Relaxed structures: amorphous Ge2Nb2O9 on 4H-SiC

The learned potential PET-MAD made the insulator by melting and quenching. DFT then relaxed each cell, the stacks only partly.

A periodic stack with two interfaces, and hydrogen caps where the channel is cut (C120Ge16H24Nb16O84Si120), relaxed in r2SCAN:
380
Lattice="9.2284 5.328 0 -9.2284 5.328 0 0 0 51.1137" pbc="T T T"
Si -0.038 0.034 0.022
Si 6.189 5.338 0.019
Si -1.555 8.03 0.027
Si 1.545 7.976 0.021
Si 4.587 8.002 0.034
Si -1.556 2.674 0.062
Si -6.178 5.336 0.051
Si -4.611 7.965 0.054
C 1.535 4.47 0.494
C 0.003 1.81 0.62
C 3.035 1.791 0.585
C -1.543 4.44 0.65
C 4.646 4.426 0.63
C -3.071 7.071 0.608
C -0.009 7.13 0.621
C 3.079 7.066 0.604
C 6.129 7.115 0.645
C 1.513 9.769 0.613
C -4.645 4.447 0.658
C 7.69 4.451 0.683
Si 0.007 1.787 2.505
Si 3.06 1.779 2.498
Si -4.619 4.441 2.528
Si -1.538 4.439 2.522
Si 1.538 4.443 2.459
Si 4.622 4.44 2.513
Si 7.69 4.441 2.535
Si -3.073 7.094 2.508
Si 0 7.11 2.512
Si 3.078 7.089 2.505
Si 6.146 7.104 2.524
Si 1.53 9.767 2.512
C -1.538 0.888 3.142
C 1.538 0.888 3.142
C -6.152 3.552 3.142
C -3.076 3.552 3.142
C 0 3.552 3.142
C 3.076 3.552 3.142
C 6.152 3.552 3.142
C -4.614 6.216 3.142
C -1.538 6.216 3.142
C 1.538 6.216 3.142
C 4.614 6.216 3.142
C 0 8.88 3.142
Si -1.538 0.888 5.036
Si 1.538 0.888 5.036
Si -6.152 3.552 5.036
Si -3.076 3.552 5.036
Si 0 3.552 5.036
Si 3.076 3.552 5.036
Si 6.152 3.552 5.036
Si -4.614 6.216 5.036
Si -1.538 6.216 5.036
Si 1.538 6.216 5.036
Si 4.614 6.216 5.036
Si 0 8.88 5.036
C -3.076 1.776 5.666
C 0 1.776 5.666
C 3.076 1.776 5.666
C -7.69 4.44 5.666
C -4.614 4.44 5.666
C -1.538 4.44 5.666
C 1.538 4.44 5.666
C 4.614 4.44 5.666
C 7.69 4.44 5.666
C -3.076 7.104 5.666
C 0 7.104 5.666
C 3.076 7.104 5.666
Si -3.076 1.776 7.554
Si 0 1.776 7.554
Si 3.076 1.776 7.554
Si -7.69 4.44 7.554
Si -4.614 4.44 7.554
Si -1.538 4.44 7.554
Si 1.538 4.44 7.554
Si 4.614 4.44 7.554
Si 7.69 4.44 7.554
Si -3.076 7.104 7.554
Si 0 7.104 7.554
Si 3.076 7.104 7.554
C 0 0 8.178
C -4.614 2.664 8.178
C -1.538 2.664 8.178
C 1.538 2.664 8.178
C 4.614 2.664 8.178
C -6.152 5.328 8.178
C -3.076 5.328 8.178
C 0 5.328 8.178
C 3.076 5.328 8.178
C 6.152 5.328 8.178
C -1.538 7.992 8.178
C 1.538 7.992 8.178
Si 0 0 10.071
Si -4.614 2.664 10.071
Si -1.538 2.664 10.071
Si 1.538 2.664 10.071
Si 4.614 2.664 10.071
Si -6.152 5.328 10.071
Si -3.076 5.328 10.071
Si 0 5.328 10.071
Si 3.076 5.328 10.071
Si 6.152 5.328 10.071
Si -1.538 7.992 10.071
Si 1.538 7.992 10.071
C -3.076 1.776 10.702
C 0 1.776 10.702
C 3.076 1.776 10.702
C -7.69 4.44 10.702
C -4.614 4.44 10.702
C -1.538 4.44 10.702
C 1.538 4.44 10.702
C 4.614 4.44 10.702
C 7.69 4.44 10.702
C -3.076 7.104 10.702
C 0 7.104 10.702
C 3.076 7.104 10.702
H -3.076 1.776 11.772
H 0 1.776 11.772
H 3.076 1.776 11.772
H -7.69 4.44 11.772
H -4.614 4.44 11.772
H -1.538 4.44 11.772
H 1.538 4.44 11.772
H 4.614 4.44 11.772
H 7.69 4.44 11.772
H -3.076 7.104 11.772
H 0 7.104 11.772
H 3.076 7.104 11.772
H -3.076 1.776 15.632
H 0 1.776 15.632
H 3.076 1.776 15.632
H -7.69 4.44 15.632
H -4.614 4.44 15.632
H -1.538 4.44 15.632
H 1.538 4.44 15.632
H 4.614 4.44 15.632
H 7.69 4.44 15.632
H -3.076 7.104 15.632
H 0 7.104 15.632
H 3.076 7.104 15.632
C -3.076 1.776 16.702
C 0 1.776 16.702
C 3.076 1.776 16.702
C -7.69 4.44 16.702
C -4.614 4.44 16.702
C -1.538 4.44 16.702
C 1.538 4.44 16.702
C 4.614 4.44 16.702
C 7.69 4.44 16.702
C -3.076 7.104 16.702
C 0 7.104 16.702
C 3.076 7.104 16.702
Si 0 0 17.333
Si -4.614 2.664 17.333
Si -1.538 2.664 17.333
Si 1.538 2.664 17.333
Si 4.614 2.664 17.333
Si -6.152 5.328 17.333
Si -3.076 5.328 17.333
Si 0 5.328 17.333
Si 3.076 5.328 17.333
Si 6.152 5.328 17.333
Si -1.538 7.992 17.333
Si 1.538 7.992 17.333
C 0 0 19.227
C -4.614 2.664 19.227
C -1.538 2.664 19.227
C 1.538 2.664 19.227
C 4.614 2.664 19.227
C -6.152 5.328 19.227
C -3.076 5.328 19.227
C 0 5.328 19.227
C 3.076 5.328 19.227
C 6.152 5.328 19.227
C -1.538 7.992 19.227
C 1.538 7.992 19.227
Si -3.076 1.776 19.85
Si 0 1.776 19.85
Si 3.076 1.776 19.85
Si -7.69 4.44 19.85
Si -4.614 4.44 19.85
Si -1.538 4.44 19.85
Si 1.538 4.44 19.85
Si 4.614 4.44 19.85
Si 7.69 4.44 19.85
Si -3.076 7.104 19.85
Si 0 7.104 19.85
Si 3.076 7.104 19.85
C -3.076 1.776 21.738
C 0 1.776 21.738
C 3.076 1.776 21.738
C -7.69 4.44 21.738
C -4.614 4.44 21.738
C -1.538 4.44 21.738
C 1.538 4.44 21.738
C 4.614 4.44 21.738
C 7.69 4.44 21.738
C -3.076 7.104 21.738
C 0 7.104 21.738
C 3.076 7.104 21.738
Si -1.538 0.888 22.369
Si 1.538 0.888 22.369
Si -6.152 3.552 22.369
Si -3.076 3.552 22.369
Si 0 3.552 22.369
Si 3.076 3.552 22.369
Si 6.152 3.552 22.369
Si -4.614 6.216 22.369
Si -1.538 6.216 22.369
Si 1.538 6.216 22.369
Si 4.614 6.216 22.369
Si 0 8.88 22.369
C -1.538 0.888 24.262
C 1.538 0.888 24.262
C -6.152 3.552 24.262
C -3.076 3.552 24.262
C 0 3.552 24.262
C 3.076 3.552 24.262
C 6.152 3.552 24.262
C -4.614 6.216 24.262
C -1.538 6.216 24.262
C 1.538 6.216 24.262
C 4.614 6.216 24.262
C 0 8.88 24.262
Si 0.012 1.776 24.923
Si 3.081 1.786 24.879
Si -4.598 4.439 24.892
Si -1.539 4.429 24.896
Si 1.538 4.428 24.902
Si 4.615 4.439 24.883
Si -3.079 7.1 24.892
Si 0.001 7.109 24.872
Si 3.074 7.108 24.91
Si 6.144 7.102 24.92
Si -1.538 9.767 24.87
Si 1.533 9.762 24.868
C 0.001 7.109 26.742
C -1.535 9.762 26.728
C 1.544 9.758 26.729
C -4.574 4.447 26.792
C -1.525 4.401 26.783
C 1.545 4.416 26.811
C 4.615 4.439 26.756
C -6.121 7.116 26.759
C -3.071 7.093 26.792
C 3.065 7.115 26.837
C 6.13 7.095 26.849
C 0.037 1.762 26.864
Si -6.142 5.327 27.261
Si 0.001 5.331 27.345
Si -1.534 7.993 27.334
Si -1.532 2.621 27.447
Si 4.635 2.677 27.403
Si 3.081 5.322 27.374
Si 6.163 5.289 27.411
Si 1.505 8.008 27.421
Si 0.001 10.609 27.387
Si 1.611 2.641 27.503
Si -4.639 2.699 27.469
Si -3.018 5.322 27.454
O -6.215 5.354 28.881
O -0.081 5.473 28.949
O 6.205 5.085 29.023
O 3.094 5.225 29.016
O -1.584 8.01 29.008
O -0.043 10.393 29.003
O -1.566 2.418 29.063
O 4.697 2.803 29.083
O -4.803 2.857 29.105
O -2.8 5.327 29.097
O 1.322 8.143 29.053
O 1.937 2.585 29.165
Ge -2.939 8.916 30.032
Nb -1.309 5.799 30.375
Nb 0.173 9.027 30.372
Nb 3.266 4.029 30.464
Nb -6.57 6.231 30.487
Ge -4.782 3.559 30.696
Ge -1.662 2.733 30.755
O -0.611 4.094 30.966
O -0.18 7.102 30.991
O -7.891 5.184 31.14
O -2.921 7.269 31.083
O -1.513 9.446 31.07
O 4.978 4.175 31.159
O -5.014 5.266 31.194
O -3.284 3.03 31.358
O 2.866 2.439 31.524
O 3.114 8.157 31.62
O -1.226 1.435 31.832
O 2.761 5.196 31.864
O -2.199 5.228 32.373
O 0.644 8.738 32.66
Nb -3.121 6.65 32.846
O 5.315 6.254 33.031
Ge 2.327 8.437 33.147
Ge 7.031 6.481 33.258
Nb 3.623 5.445 33.552
O -1.922 7.797 33.711
O -4.761 7.072 33.875
Ge -0.638 8.949 33.895
O 7.885 5.193 34.115
O 2.645 6.975 34.115
O -1.891 2.537 34.318
O 2.685 4 34.3
O -6.292 4.321 34.259
O 4.965 4.565 34.856
O -2.934 5.233 35.023
O 0.42 8.549 35.204
Nb 4.136 2.962 35.253
Ge -2.752 3.56 35.388
O 0.158 1.551 35.714
O -4.269 2.678 35.725
Nb -5.794 3.727 36.029
O -3.732 7.703 36.493
O 2.819 2.566 36.651
Ge -0.712 0.444 36.8
O -5.016 5.124 36.814
O -1.275 9.489 36.824
Ge 1.244 2.105 37.029
O 2.116 8.148 37.015
O -2.213 3.956 37.123
Nb -2.966 6.091 37.109
O -1.002 6.673 37.089
Nb 0.108 8.136 37.133
O -1.852 1.366 37.748
O -8.34 5.795 37.788
O 0.36 3.302 37.956
Ge -1.332 2.95 38.324
O -3.175 5.999 38.791
O 0.305 8.763 38.886
O -6.318 4.812 39.563
Nb -7.989 4.925 39.815
O -1.59 3.033 40.047
O 0.748 1.452 40.266
Ge -0.544 2.171 41.214
O 0.991 9.537 41.616
O -1.135 0.728 42.073
O -0.146 3.289 42.524
O 1.547 1.256 43.137
Nb -8.917 5.191 43.065
Ge 0.541 2.553 43.996
O 0.363 9.539 44.644
O -0.436 1.212 44.682
O 1.067 3.536 45.257
Nb -8.784 5.476 46.236
O 1.876 1.262 46.282
O -1.085 7.198 47.095
O 1.539 9.417 47.114
O -4.856 3.829 47.229
O -1.927 4.528 47.213
Nb 1.356 3.054 47.289
O 3.158 3.476 47.255
O 0.765 4.841 47.334
O 8.06 4.774 47.319
O -0.213 1.707 47.401
O 5.728 3.64 47.388
O -2.816 1.801 47.529
Ge -0.71 5.636 47.816
Ge -1.878 8.562 47.882
Nb -3.218 3.51 48.153
Nb -6.393 3.757 48.386
Ge -1.526 0.955 48.546
Ge 4.349 3.913 48.456
O 1.459 2.763 49.295
O 3.468 5.178 49.379
O -0.175 0.177 49.528
O -1.678 2.607 49.524
O -4.739 2.796 49.499
O -3.142 4.995 49.5
O -6.246 5.235 49.482
O 6.342 5.368 49.492
O -0.354 5.573 49.51
O -4.625 7.912 49.543
O 1.719 7.99 49.486
O -1.576 8.123 49.521
Si 1.501 2.692 50.95
Si 3.15 5.293 51.022
Si -3.092 5.275 51.105
Si -0.059 5.373 51.089

A periodic stack with two interfaces, and hydrogen caps where the channel is cut (C120Ge16H24Nb16O84Si120), relaxed in r2SCAN:
380
Lattice="9.2284 5.328 0 -9.2284 5.328 0 0 0 48.4223" pbc="T T T"
Si 3.052 5.311 0.014
Si 6.116 5.348 -0.003
Si -4.609 7.981 0.047
Si -1.553 7.986 -0.002
Si 1.544 7.981 0.05
Si 4.609 7.974 0.038
Si -6.155 5.33 0.051
Si -3.088 5.315 0.061
C -0.007 1.769 0.554
C 3.068 1.781 0.619
C -4.622 4.433 0.638
C -1.544 4.414 0.58
C 4.602 4.432 0.616
C 7.683 4.446 0.562
C -0.013 7.092 0.591
C 3.069 7.085 0.636
C 1.529 4.433 0.668
C -3.071 7.094 0.672
C 6.136 7.094 0.683
C 1.534 9.764 0.668
Si -0.002 1.774 2.484
Si 3.073 1.779 2.516
Si -7.693 4.441 2.531
Si -4.615 4.437 2.526
Si -1.537 4.431 2.497
Si 1.536 4.438 2.526
Si 4.611 4.44 2.513
Si 7.69 4.443 2.492
Si -3.072 7.102 2.536
Si -0.004 7.099 2.504
Si 3.076 7.097 2.521
Si 6.151 7.102 2.531
C -1.538 0.888 3.142
C 1.538 0.888 3.142
C -6.152 3.552 3.142
C -3.076 3.552 3.142
C 0 3.552 3.142
C 3.076 3.552 3.142
C 6.152 3.552 3.142
C -4.614 6.216 3.142
C -1.538 6.216 3.142
C 1.538 6.216 3.142
C 4.614 6.216 3.142
C 0 8.88 3.142
Si -1.538 0.888 5.036
Si 1.538 0.888 5.036
Si -6.152 3.552 5.036
Si -3.076 3.552 5.036
Si 0 3.552 5.036
Si 3.076 3.552 5.036
Si 6.152 3.552 5.036
Si -4.614 6.216 5.036
Si -1.538 6.216 5.036
Si 1.538 6.216 5.036
Si 4.614 6.216 5.036
Si 0 8.88 5.036
C -3.076 1.776 5.666
C 0 1.776 5.666
C 3.076 1.776 5.666
C -7.69 4.44 5.666
C -4.614 4.44 5.666
C -1.538 4.44 5.666
C 1.538 4.44 5.666
C 4.614 4.44 5.666
C 7.69 4.44 5.666
C -3.076 7.104 5.666
C 0 7.104 5.666
C 3.076 7.104 5.666
Si -3.076 1.776 7.554
Si 0 1.776 7.554
Si 3.076 1.776 7.554
Si -7.69 4.44 7.554
Si -4.614 4.44 7.554
Si -1.538 4.44 7.554
Si 1.538 4.44 7.554
Si 4.614 4.44 7.554
Si 7.69 4.44 7.554
Si -3.076 7.104 7.554
Si 0 7.104 7.554
Si 3.076 7.104 7.554
C 0 0 8.178
C -4.614 2.664 8.178
C -1.538 2.664 8.178
C 1.538 2.664 8.178
C 4.614 2.664 8.178
C -6.152 5.328 8.178
C -3.076 5.328 8.178
C 0 5.328 8.178
C 3.076 5.328 8.178
C 6.152 5.328 8.178
C -1.538 7.992 8.178
C 1.538 7.992 8.178
Si 0 0 10.071
Si -4.614 2.664 10.071
Si -1.538 2.664 10.071
Si 1.538 2.664 10.071
Si 4.614 2.664 10.071
Si -6.152 5.328 10.071
Si -3.076 5.328 10.071
Si 0 5.328 10.071
Si 3.076 5.328 10.071
Si 6.152 5.328 10.071
Si -1.538 7.992 10.071
Si 1.538 7.992 10.071
C -3.076 1.776 10.702
C 0 1.776 10.702
C 3.076 1.776 10.702
C -7.69 4.44 10.702
C -4.614 4.44 10.702
C -1.538 4.44 10.702
C 1.538 4.44 10.702
C 4.614 4.44 10.702
C 7.69 4.44 10.702
C -3.076 7.104 10.702
C 0 7.104 10.702
C 3.076 7.104 10.702
H -3.076 1.776 11.772
H 0 1.776 11.772
H 3.076 1.776 11.772
H -7.69 4.44 11.772
H -4.614 4.44 11.772
H -1.538 4.44 11.772
H 1.538 4.44 11.772
H 4.614 4.44 11.772
H 7.69 4.44 11.772
H -3.076 7.104 11.772
H 0 7.104 11.772
H 3.076 7.104 11.772
H -3.076 1.776 15.632
H 0 1.776 15.632
H 3.076 1.776 15.632
H -7.69 4.44 15.632
H -4.614 4.44 15.632
H -1.538 4.44 15.632
H 1.538 4.44 15.632
H 4.614 4.44 15.632
H 7.69 4.44 15.632
H -3.076 7.104 15.632
H 0 7.104 15.632
H 3.076 7.104 15.632
C -3.076 1.776 16.702
C 0 1.776 16.702
C 3.076 1.776 16.702
C -7.69 4.44 16.702
C -4.614 4.44 16.702
C -1.538 4.44 16.702
C 1.538 4.44 16.702
C 4.614 4.44 16.702
C 7.69 4.44 16.702
C -3.076 7.104 16.702
C 0 7.104 16.702
C 3.076 7.104 16.702
Si 0 0 17.333
Si -4.614 2.664 17.333
Si -1.538 2.664 17.333
Si 1.538 2.664 17.333
Si 4.614 2.664 17.333
Si -6.152 5.328 17.333
Si -3.076 5.328 17.333
Si 0 5.328 17.333
Si 3.076 5.328 17.333
Si 6.152 5.328 17.333
Si -1.538 7.992 17.333
Si 1.538 7.992 17.333
C 0 0 19.227
C -4.614 2.664 19.227
C -1.538 2.664 19.227
C 1.538 2.664 19.227
C 4.614 2.664 19.227
C -6.152 5.328 19.227
C -3.076 5.328 19.227
C 0 5.328 19.227
C 3.076 5.328 19.227
C 6.152 5.328 19.227
C -1.538 7.992 19.227
C 1.538 7.992 19.227
Si -3.076 1.776 19.85
Si 0 1.776 19.85
Si 3.076 1.776 19.85
Si -7.69 4.44 19.85
Si -4.614 4.44 19.85
Si -1.538 4.44 19.85
Si 1.538 4.44 19.85
Si 4.614 4.44 19.85
Si 7.69 4.44 19.85
Si -3.076 7.104 19.85
Si 0 7.104 19.85
Si 3.076 7.104 19.85
C -3.076 1.776 21.738
C 0 1.776 21.738
C 3.076 1.776 21.738
C -7.69 4.44 21.738
C -4.614 4.44 21.738
C -1.538 4.44 21.738
C 1.538 4.44 21.738
C 4.614 4.44 21.738
C 7.69 4.44 21.738
C -3.076 7.104 21.738
C 0 7.104 21.738
C 3.076 7.104 21.738
Si -1.538 0.888 22.369
Si 1.538 0.888 22.369
Si -6.152 3.552 22.369
Si -3.076 3.552 22.369
Si 0 3.552 22.369
Si 3.076 3.552 22.369
Si 6.152 3.552 22.369
Si -4.614 6.216 22.369
Si -1.538 6.216 22.369
Si 1.538 6.216 22.369
Si 4.614 6.216 22.369
Si 0 8.88 22.369
C -1.538 0.888 24.262
C 1.538 0.888 24.262
C -6.152 3.552 24.262
C -3.076 3.552 24.262
C 0 3.552 24.262
C 3.076 3.552 24.262
C 6.152 3.552 24.262
C -4.614 6.216 24.262
C -1.538 6.216 24.262
C 1.538 6.216 24.262
C 4.614 6.216 24.262
C 0 8.88 24.262
Si 0.003 1.776 24.873
Si 3.072 1.775 24.924
Si -7.684 4.443 24.915
Si -4.61 4.44 24.895
Si -1.531 4.439 24.88
Si 1.534 4.436 24.915
Si 4.615 4.438 24.869
Si 7.693 4.444 24.859
Si -3.077 7.105 24.906
Si 0 7.104 24.866
Si 3.08 7.107 24.89
Si 6.144 7.107 24.89
C -0.001 1.774 26.729
C -1.51 4.438 26.749
C 4.624 4.442 26.731
C 7.699 4.46 26.722
C -0.001 7.118 26.717
C 1.536 4.441 26.837
C -7.668 4.45 26.845
C -4.585 4.452 26.777
C -3.069 7.115 26.829
C 3.087 7.117 26.774
C 6.133 7.112 26.793
C 3.067 1.78 26.857
Si 6.165 5.326 27.315
Si -1.506 8.029 27.347
Si -0.009 0.022 27.367
Si -4.624 2.692 27.438
Si -1.533 2.658 27.352
Si 4.607 2.688 27.43
Si -3.02 5.314 27.384
Si 3.094 5.34 27.367
Si -0.009 5.368 27.402
Si 1.535 7.969 27.38
Si 1.487 2.646 27.469
Si -6.096 5.326 27.47
O -0.2 0.116 29.015
O -1.519 2.603 28.965
O -2.951 5.213 29.014
O 6.175 5.159 29
O 3.273 5.333 28.992
O -0.128 5.582 29.021
O 1.45 7.8 28.997
O -1.313 8.22 28.978
O 1.209 2.522 29.089
O -4.678 2.786 29.091
O 4.567 2.876 29.074
O -5.9 5.291 29.112
Ge 4.62 4.504 29.752
Ge -5.002 4.169 30.142
Ge -1.363 9.792 30.121
Nb 0.139 7.176 30.278
Nb -0.23 2.066 30.353
Ge -2.097 4.862 30.545
O -2.731 8.94 31.01
O -0.11 8.853 31.033
O 7.89 6.008 31.088
O -0.971 3.635 31.162
O -1.378 6.324 31.165
O -3.667 4.45 31.27
O -6.197 3.897 31.425
O 4.436 4.975 31.384
O 1.425 6.595 31.638
O 1.062 1.905 31.855
Nb 5.766 4.202 32.623
Ge -6.253 4.114 33.131
O 2.641 4.783 33.28
O 5.964 6.025 33.346
O 4.563 3.08 33.446
Nb 1.776 6.404 33.391
Ge 1.19 1.319 33.471
O -7.736 4.92 33.552
O -1.906 8.809 33.581
O 2.961 7.795 33.805
O -5.049 4.933 34.133
O -0.393 1.482 34.262
O 0.21 6.938 34.257
Nb -2.217 1.623 34.536
O 2.349 2.073 34.539
O -2.303 5.997 34.548
Ge 3.148 3.645 34.553
Ge -1.412 7.503 34.582
O -2.73 3.371 34.681
Nb -3.696 5.003 35.392
O 1.79 4.511 35.541
O 4.398 4.297 35.706
O 6.493 6.083 36.085
O -1.531 8.185 36.198
O -3.896 6.569 36.579
O -4.039 3.935 36.908
Ge 1.795 4.965 37.201
Nb 5.087 5.283 37.175
O 0.406 6.029 37.306
Ge -2.755 7.653 37.321
O 3.292 5.805 37.596
O 5.717 3.754 38.048
O 1.717 3.72 38.444
O 5.495 6.807 38.37
O 2.952 8.782 38.528
Nb -4.415 3.181 38.726
O -1.906 6.965 38.666
Ge -0.314 6.348 38.863
O -3.28 4.468 39.563
O -0.527 4.828 39.712
O 0.828 7.324 39.743
Ge 0.805 3.699 39.947
O 0.397 2.043 40.21
Nb 2.282 8.362 40.354
O 4.154 8.043 40.518
O -7.616 4.747 40.724
Ge -2.798 5.116 41.102
O -2.302 6.804 41.251
O 1.657 4.301 41.37
O 7.727 6.112 41.488
Nb 0.461 0.68 41.594
O 3.917 2.765 41.752
O -1.687 4.113 42.042
O -4.145 5.461 42.217
O 2.22 7.626 42.161
Ge 2.418 3.248 42.549
Nb -3.741 7.386 42.504
O 1.467 1.777 42.725
O -2.753 9.018 42.7
Ge 7.404 5.126 42.927
O -0.082 10.144 43.036
Nb -1.583 4.428 43.908
Nb 2.554 7.533 43.997
O 2.677 3.903 44.121
O 6.834 6.046 44.269
O -4.225 7.322 44.316
O -1.926 6.214 44.36
O 4.255 7.022 44.424
O 0.035 3.818 44.464
O 2.092 9.319 44.528
O -2.908 3.439 44.621
O 1.45 6.252 44.621
Nb 5.948 7.065 45.638
Nb 1.578 4.454 45.653
Nb -3.088 7.005 45.834
Ge -7.571 4.406 46.148
O 0.197 10.533 46.724
O -1.806 2.454 46.761
O 1.586 2.875 46.763
O 0.129 5.211 46.775
O 2.913 5.239 46.797
O -6.23 5.301 46.829
O -3.148 5.425 46.814
O 5.994 5.504 46.792
O -4.461 7.881 46.836
O -1.704 7.928 46.752
O 4.67 7.924 46.838
O 1.595 8.109 46.837
Si -1.589 2.618 48.373
Si 1.537 2.684 48.403
Si 0.009 5.299 48.4
Si 0.018 10.641 48.383
